Relaxed surfaces of TiZr2N4 (Pnma)

Miller indices refer to the conventional cell with roughly a = 9.6 Å, b = 3.2 Å, c = 10.6 Å. A slab's termination, or an adsorbate's site, needn't be the most stable one. Unless it was free, the lattice is the bulk crystal's, which may come from another functional.

A (100) slab (32 N, 8 Ti and 16 Zr atoms), relaxed in r2SCAN:
56
Lattice="3.1819 0 0 0 10.6762 0 0 0 33.985" pbc="T T F"
N 0.795 7.768 7.642
Zr 2.386 9.115 7.986
N 0.795 4.939 8.57
Zr 2.386 6.213 8.58
N 0.795 10.509 8.76
Ti 2.386 1.103 9.637
N 0.795 2.215 9.984
N 2.386 8.393 9.988
Zr 0.795 4.306 10.548
N 2.386 5.663 10.646
Ti 0.795 9.342 10.646
N 2.386 0.221 11.324
N 2.386 3.217 12.104
Zr 0.795 1.765 12.253
Zr 2.386 6.858 12.345
N 0.795 8.456 12.381
N 0.795 5.603 13.273
Zr 2.386 9.65 13.611
N 0.795 0.325 13.712
Ti 2.386 4.074 13.868
N 0.795 3.011 14.455
N 2.386 7.641 14.6
Ti 0.795 6.692 15.21
Zr 0.795 0.947 15.735
N 2.386 10.274 15.653
N 2.386 5.138 15.888
Zr 0.795 3.795 16.656
N 2.386 2.208 16.871
N 0.795 7.546 17.114
Zr 2.386 9.133 17.329
N 0.795 10.476 18.097
N 0.795 4.936 18.333
Zr 2.386 6.286 18.25
Ti 2.386 1.354 18.775
N 0.795 2.303 19.385
N 2.386 8.349 19.53
Ti 0.795 9.412 20.117
N 2.386 5.663 20.273
Zr 0.795 4.312 20.374
N 2.386 0.265 20.712
Zr 0.795 1.52 21.64
N 2.386 3.118 21.604
Zr 2.386 7.103 21.732
N 0.795 8.555 21.881
N 0.795 5.559 22.661
N 0.795 0.325 23.339
Ti 2.386 4.004 23.339
Zr 2.386 9.644 23.437
N 0.795 3.055 23.997
N 2.386 7.554 24.001
Ti 0.795 6.441 24.348
N 2.386 5.171 25.225
Zr 0.795 0.875 25.405
N 2.386 10.277 25.415
Zr 0.795 3.777 25.999
N 2.386 2.43 26.343
